Relaxed surfaces of Hf5O2N5 (C2/m)

Miller indices refer to the conventional cell with roughly a = 10.4 Å, b = 3.1 Å, c = 9.1 Å, beta = 105.5°. A slab's termination, or an adsorbate's site, needn't be the most stable one. Unless it was free, the lattice is the bulk crystal's, which may come from another functional.

A (101) slab (15 Hf, 15 N and 6 O atoms), relaxed in RPBE:
36
Lattice="3.0939 0 0 0 15.704 0 0 0 23.4377" pbc="T T F"
O 1.547 13.275 7.838
N 0 10.073 7.878
N 1.547 0.441 8.344
N 1.547 3.552 8.413
Hf 0 1.921 8.581
Hf 1.547 11.31 8.553
Hf 0 14.42 8.83
Hf 0 5.046 8.861
N 1.547 6.797 9.018
Hf 0 8.44 9.138
N 0 12.297 10.026
O 1.547 9.649 10.063
N 1.547 14.664 10.55
O 0 1.918 10.67
N 0 4.76 10.937
Hf 1.547 6.347 11.313
Hf 1.547 12.6 11.53
Hf 0 0 11.719
N 0 7.852 11.719
Hf 1.547 3.104 11.908
Hf 1.547 9.357 12.124
N 0 10.944 12.5
O 0 13.786 12.768
N 1.547 1.04 12.888
N 0 3.407 13.411
O 1.547 6.055 13.375
Hf 0 7.264 14.299
N 1.547 8.907 14.42
Hf 0 1.284 14.608
Hf 0 10.658 14.577
Hf 1.547 4.394 14.885
Hf 0 13.783 14.857
N 1.547 12.152 15.025
N 1.547 15.263 15.094
O 1.547 2.429 15.6
N 0 5.631 15.56

A (101) slab with C added as an adsorbate (1 C, 30 Hf, 30 N and 12 O atoms), relaxed in RPBE with the first 44 atoms held:
73
Lattice="6.1878 0 0 0 15.704 0 0 0 23.4377" pbc="T T F"
N 0 10.073 6.628
N 3.094 10.073 6.628
O 1.547 13.275 6.588
O 4.641 13.275 6.588
N 1.547 0.441 7.094
N 4.641 0.441 7.094
N 1.547 3.552 7.163
N 4.641 3.552 7.163
Hf 0 1.921 7.331
Hf 3.094 1.921 7.331
Hf 1.547 11.31 7.303
Hf 4.641 11.31 7.303
Hf 0 5.046 7.611
Hf 3.094 5.046 7.611
Hf 0 14.42 7.58
Hf 3.094 14.42 7.58
N 1.547 6.797 7.768
N 4.641 6.797 7.768
Hf 0 8.44 7.888
Hf 3.094 8.44 7.888
O 1.547 9.649 8.813
O 4.641 9.649 8.813
N 0 12.297 8.776
N 3.094 12.297 8.776
N 1.547 14.664 9.3
N 4.641 14.664 9.3
O 0 1.918 9.42
O 3.094 1.918 9.42
N 0 4.76 9.687
N 3.094 4.76 9.687
Hf 1.547 6.347 10.063
Hf 4.641 6.347 10.063
Hf 1.547 12.6 10.28
Hf 4.641 12.6 10.28
Hf 0 0 10.469
Hf 3.094 0 10.469
N 0 7.852 10.469
N 3.094 7.852 10.469
Hf 1.547 3.104 10.658
Hf 4.641 3.104 10.658
Hf 1.547 9.357 10.874
Hf 4.641 9.357 10.874
N 0 10.944 11.25
N 3.094 10.944 11.25
O 3.102 13.788 11.508
O 6.182 13.788 11.508
N 1.547 1.016 11.638
N 4.641 1.021 11.634
N 0.003 3.388 12.126
N 3.091 3.389 12.127
O 1.548 6.146 12.175
O 4.64 6.095 12.162
N 1.549 8.948 12.839
N 4.643 8.903 13.124
Hf 0.023 7.275 13.228
Hf 3.07 7.276 13.233
Hf 3.096 1.242 13.366
Hf 6.187 1.242 13.366
Hf 0.033 10.591 13.433
Hf 3.064 10.593 13.432
Hf 1.547 4.364 13.64
Hf 4.641 4.377 13.631
Hf 3.097 13.74 13.601
Hf 6.187 13.74 13.601
N 1.548 12.152 13.73
N 4.642 12.112 13.819
N 1.548 15.225 13.843
N 4.642 15.233 13.835
O 1.547 2.382 14.331
O 4.642 2.384 14.322
C 1.551 8.83 14.282
N 0.002 5.526 14.35
N 3.092 5.528 14.352

A (101) slab with O added as an adsorbate (30 Hf, 30 N and 13 O atoms), relaxed in RPBE with the first 44 atoms held:
73
Lattice="6.1878 0 0 0 15.704 0 0 0 23.4377" pbc="T T F"
N 0 10.073 6.628
N 3.094 10.073 6.628
O 1.547 13.275 6.588
O 4.641 13.275 6.588
N 1.547 0.441 7.094
N 4.641 0.441 7.094
N 1.547 3.552 7.163
N 4.641 3.552 7.163
Hf 0 1.921 7.331
Hf 3.094 1.921 7.331
Hf 1.547 11.31 7.303
Hf 4.641 11.31 7.303
Hf 0 5.046 7.611
Hf 3.094 5.046 7.611
Hf 0 14.42 7.58
Hf 3.094 14.42 7.58
N 1.547 6.797 7.768
N 4.641 6.797 7.768
Hf 0 8.44 7.888
Hf 3.094 8.44 7.888
O 1.547 9.649 8.813
O 4.641 9.649 8.813
N 0 12.297 8.776
N 3.094 12.297 8.776
N 1.547 14.664 9.3
N 4.641 14.664 9.3
O 0 1.918 9.42
O 3.094 1.918 9.42
N 0 4.76 9.687
N 3.094 4.76 9.687
Hf 1.547 6.347 10.063
Hf 4.641 6.347 10.063
Hf 1.547 12.6 10.28
Hf 4.641 12.6 10.28
Hf 0 0 10.469
Hf 3.094 0 10.469
N 0 7.852 10.469
N 3.094 7.852 10.469
Hf 1.547 3.104 10.658
Hf 4.641 3.104 10.658
Hf 1.547 9.357 10.874
Hf 4.641 9.357 10.874
N 0 10.944 11.25
N 3.094 10.944 11.25
O 0 13.798 11.522
O 3.094 13.789 11.521
N 1.543 1.033 11.626
N 4.644 1.033 11.626
O 1.591 5.971 12.048
O 4.597 5.971 12.048
N 3.094 3.365 12.129
N 0 3.405 12.154
Hf 3.094 7.169 12.869
N 1.62 8.894 13.031
N 4.568 8.894 13.031
Hf 3.094 1.338 13.345
Hf 3.094 10.685 13.317
Hf 0 1.327 13.353
Hf 1.525 4.471 13.625
Hf 4.663 4.471 13.625
Hf 0 10.689 13.564
Hf 0 13.825 13.606
Hf 3.094 13.818 13.613
N 1.557 12.163 13.789
N 4.63 12.163 13.789
N 1.544 15.281 13.841
N 4.643 15.281 13.841
Hf 0 7.746 13.97
O 1.548 2.466 14.32
O 4.64 2.466 14.32
N 3.094 5.693 14.284
N 0 5.627 14.407
O 0 9.28 15.152

A (101) slab (30 Hf, 30 N and 12 O atoms), relaxed in RPBE with the first 44 atoms held:
72
Lattice="6.1878 0 0 0 15.704 0 0 0 23.4377" pbc="T T F"
N 0 10.073 6.628
N 3.094 10.073 6.628
O 1.547 13.275 6.588
O 4.641 13.275 6.588
N 1.547 0.441 7.094
N 4.641 0.441 7.094
N 1.547 3.552 7.163
N 4.641 3.552 7.163
Hf 0 1.921 7.331
Hf 3.094 1.921 7.331
Hf 1.547 11.31 7.303
Hf 4.641 11.31 7.303
Hf 0 5.046 7.611
Hf 3.094 5.046 7.611
Hf 0 14.42 7.58
Hf 3.094 14.42 7.58
N 1.547 6.797 7.768
N 4.641 6.797 7.768
Hf 0 8.44 7.888
Hf 3.094 8.44 7.888
O 1.547 9.649 8.813
O 4.641 9.649 8.813
N 0 12.297 8.776
N 3.094 12.297 8.776
N 1.547 14.664 9.3
N 4.641 14.664 9.3
O 0 1.918 9.42
O 3.094 1.918 9.42
N 0 4.76 9.687
N 3.094 4.76 9.687
Hf 1.547 6.347 10.063
Hf 4.641 6.347 10.063
Hf 1.547 12.6 10.28
Hf 4.641 12.6 10.28
Hf 0 0 10.469
Hf 3.094 0 10.469
N 0 7.852 10.469
N 3.094 7.852 10.469
Hf 1.547 3.104 10.658
Hf 4.641 3.104 10.658
Hf 1.547 9.357 10.874
Hf 4.641 9.357 10.874
N 0 10.944 11.25
N 3.094 10.944 11.25
O 0 13.784 11.517
O 3.094 13.784 11.518
N 1.547 1.04 11.639
N 4.641 1.04 11.639
O 1.52 6.057 12.131
O 4.668 6.057 12.131
N 0 3.405 12.162
N 3.094 3.409 12.157
Hf 3.094 7.273 13.009
Hf 0 7.253 13.088
N 1.548 8.906 13.177
N 4.64 8.906 13.177
Hf 0 10.655 13.328
Hf 3.094 10.652 13.331
Hf 0 1.284 13.355
Hf 3.094 1.281 13.356
Hf 1.547 4.394 13.637
Hf 4.64 4.394 13.637
Hf 0 13.781 13.606
Hf 3.094 13.781 13.608
N 1.548 12.147 13.776
N 4.64 12.147 13.776
N 1.547 15.258 13.843
N 4.641 15.258 13.843
O 1.55 2.428 14.349
O 4.638 2.428 14.349
N 0 5.619 14.333
N 3.094 5.637 14.288

A (001) slab (10 Hf, 10 N and 4 O atoms), relaxed in r2SCAN with the first 10 atoms held:
24
Lattice="3.06 0 0 -1.53 5.1934 0 0 0 31.2986" pbc="T T F"
N 1.53 1.607 12.46
Hf 0 0.14 13.076
N 0 3.978 13.747
Hf 1.53 2.623 14.419
N 0 1.156 15.035
O 1.53 3.747 16.264
Hf 1.53 0.146 16.461
N 0 1.266 17.666
Hf 1.53 2.763 18.129
N 0 4.259 18.593
O 0 1.209 7.504
Hf 1.53 2.529 8.054
N 0 3.883 8.625
Hf 0 0.062 9.286
N 1.53 1.612 9.869
Hf 0 2.626 11.197
O 1.53 4.225 11.162
Hf 0 0.204 19.861
O 1.53 1.754 19.959
N 0 4.351 21.184
Hf 1.53 2.857 21.926
N 0 1.494 22.411
Hf 1.53 0.04 23.109
N 1.53 4.016 23.599

A (101) slab (20 Hf, 20 N and 8 O atoms), relaxed in r2SCAN:
48
Lattice="3.06 0 0 0 15.5272 0 0 0 26.2476" pbc="T T F"
N 0 9.888 7.766
O 1.53 13.116 7.758
N 1.53 0.411 8.322
Hf 1.53 11.114 8.394
N 1.53 3.474 8.517
Hf 0 1.854 8.584
Hf 0 14.201 8.76
Hf 0 4.963 8.951
N 1.53 6.633 9.019
Hf 0 8.271 9.079
N 0 12.157 9.845
O 1.53 9.521 9.883
N 1.53 14.466 10.489
O 0 1.833 10.653
N 0 4.691 11.006
Hf 1.53 12.394 11.347
N 0 7.761 11.424
Hf 1.53 6.249 11.5
Hf 0 15.445 11.691
Hf 1.53 3.034 11.767
Hf 1.53 9.237 11.927
N 0 10.818 12.187
O 0 13.567 12.673
N 1.53 0.954 12.894
N 0 3.333 13.354
O 1.53 6.247 13.574
N 1.53 8.996 14.06
Hf 0 10.578 14.321
Hf 0 1.253 14.48
Hf 1.53 4.37 14.556
Hf 0 13.566 14.748
N 1.53 12.053 14.824
Hf 0 7.421 14.901
N 1.53 15.123 15.242
O 1.53 2.454 15.595
N 0 5.348 15.759
N 1.53 7.657 16.402
O 0 10.293 16.365
Hf 1.53 11.544 17.169
N 0 13.181 17.228
Hf 1.53 14.851 17.296
Hf 1.53 5.613 17.487
N 0 0.813 17.731
Hf 1.53 2.433 17.664
N 0 3.876 17.926
Hf 0 8.7 17.854
O 0 6.698 18.49
N 1.53 9.926 18.482

A (20-3) slab (40 Hf, 40 N and 16 O atoms), relaxed in r2SCAN:
96
Lattice="6.12 0 0 1.53 15.8022 0 0 0 26.5208" pbc="T T F"
N 1.519 14.58 7.822
N 4.598 14.584 7.815
N 4.591 1.942 7.928
O 6.111 11.459 8.049
O 3.07 11.474 8.065
N 6.111 8.549 8.539
N 3.067 8.553 8.54
Hf 6.116 13.512 8.622
Hf 3.061 13.555 8.641
Hf 3.117 0.625 8.691
Hf 6.059 0.619 8.702
N 3.073 5.458 8.897
N 6.107 5.458 8.899
Hf 4.59 7.064 8.917
Hf 1.529 7.163 8.89
Hf 4.588 10.247 8.919
Hf 1.534 10.311 8.932
Hf 4.59 3.673 9.046
Hf 1.531 4.12 9.389
O 2.991 2.645 9.899
O 6.191 2.643 9.898
N 1.528 12.689 10.145
N 3.059 15.64 10.089
N 6.116 15.621 10.079
N 4.591 12.744 10.173
N 3.063 10.136 10.615
N 6.117 10.136 10.614
O 4.589 7.236 10.977
O 1.53 7.262 10.967
N 1.529 4.425 11.465
N 4.591 4.387 11.503
Hf 3.061 12.161 11.478
Hf 6.119 12.165 11.482
Hf 4.577 15.578 11.732
Hf 1.54 15.592 11.763
Hf 1.529 9.321 11.918
Hf 4.591 9.325 11.918
Hf 3.075 2.839 11.985
Hf 6.103 2.844 11.978
Hf 3.074 5.955 11.975
Hf 6.105 5.957 11.976
N 1.533 1.368 12.302
N 4.587 1.367 12.25
O 6.124 14.093 12.446
O 3.055 14.093 12.45
N 1.53 11.246 12.886
N 4.589 11.233 12.88
N 3.06 8.578 13.261
N 6.12 8.578 13.26
N 1.53 5.909 13.635
N 4.59 5.922 13.641
O 3.056 3.063 14.075
O 6.125 3.063 14.07
N 7.647 15.788 14.219
N 4.593 15.789 14.271
Hf 3.075 11.199 14.545
Hf 6.105 11.201 14.545
Hf 3.077 14.311 14.543
Hf 6.105 14.317 14.536
Hf 1.531 7.835 14.603
Hf 4.589 7.83 14.603
Hf 1.52 1.564 14.758
Hf 4.603 1.578 14.789
Hf 3.061 4.991 15.039
Hf 6.119 4.995 15.043
N 4.589 12.769 15.018
N 1.531 12.731 15.056
O 4.591 9.92 15.544
O 1.53 9.894 15.553
N 3.063 7.02 15.907
N 6.117 7.02 15.905
N 4.589 4.411 16.347
N 3.064 1.534 16.442
N 6.121 1.516 16.431
N 1.532 4.466 16.376
O 2.989 14.513 16.623
O 6.189 14.511 16.622
Hf 1.529 13.036 17.132
Hf 4.59 13.483 17.475
Hf 1.526 6.845 17.589
Hf 4.592 6.909 17.602
Hf 1.531 9.993 17.63
Hf 4.59 10.092 17.604
N 3.073 11.697 17.622
N 6.107 11.697 17.624
Hf 1.591 0.735 17.818
Hf 4.533 0.728 17.83
Hf 3.064 3.643 17.899
Hf 6.118 3.6 17.88
N 3.069 8.606 17.982
N 6.113 8.603 17.98
O 3.069 5.696 18.472
O 6.11 5.682 18.456
N 4.589 15.214 18.593
N 1.541 2.575 18.698
N 4.581 2.572 18.706

A (31-3) slab (30 Hf, 30 N and 12 O atoms), relaxed in r2SCAN:
72
Lattice="6.931 0 0 -0.9696 10.2256 0 0 0 26.0764" pbc="T T F"
N 1.805 0.715 7.576
O 1.833 7.833 7.572
N 5.823 6.502 7.847
Hf 3.864 7.393 7.877
Hf 1.003 5.897 8.046
N 3.137 5.429 8.08
Hf 6.866 0.131 8.262
N 0.29 3.909 8.348
Hf 5.124 4.462 8.323
N 3.883 9.861 8.295
O 4.076 2.69 8.582
Hf 1.924 2.441 8.724
Hf 1.879 9.606 8.687
O -0.217 9.035 9.529
N 0.031 1.568 9.644
N 3.843 7.528 9.869
Hf 4.82 1.329 10.003
Hf 5.949 7.044 10.005
N 0.991 6.226 10.06
N 2.71 0.905 10.329
N 5.157 4.961 10.334
Hf 3.028 5.571 10.296
O 2.152 3.656 10.559
Hf -0.057 3.538 10.747
Hf 0.004 10.191 11.415
O 4.662 10.189 11.536
N 4.987 2.701 11.679
N 1.693 8.821 11.831
Hf 3.818 8.259 11.887
Hf 2.872 2.356 12.048
N 5.889 7.537 12.05
Hf 0.992 6.82 12.176
N 0.738 2.045 12.386
N 3.108 6.158 12.37
O 0.112 4.824 12.534
Hf 4.845 4.65 12.747
Hf 5.816 1.257 13.329
O 3.618 1.083 13.542
N 2.992 3.862 13.691
N -0.348 9.974 13.706
Hf 1.768 9.313 13.9
Hf 0.858 3.551 14.028
N 3.803 8.596 14.026
N 1.067 7.312 14.246
Hf 5.874 7.873 14.189
N 5.674 3.206 14.397
O 5.03 5.944 14.54
Hf 2.757 5.941 14.661
Hf 3.787 2.369 15.329
O 1.578 2.251 15.517
N 5.504 0.946 15.743
N 1.02 5.002 15.748
Hf 0.702 0.336 15.78
N 1.77 9.907 16.016
Hf 5.841 4.578 16.073
Hf 3.742 9.088 16.071
N 5.849 8.605 16.208
N 3.699 4.339 16.432
O 2.977 7.098 16.548
Hf 1.806 3.466 17.353
Hf 0.881 6.526 17.389
O 6.585 3.217 17.495
N 3.44 1.998 17.728
Hf 5.537 1.445 17.754
Hf 3.795 5.776 17.815
N 5.809 6.272 17.781
Hf 2.727 0.01 18.031
N 0.593 0.478 17.996
Hf 5.827 8.739 18.199
N 3.868 9.63 18.229
N 1.925 5.192 18.5
O 0.927 8.299 18.505
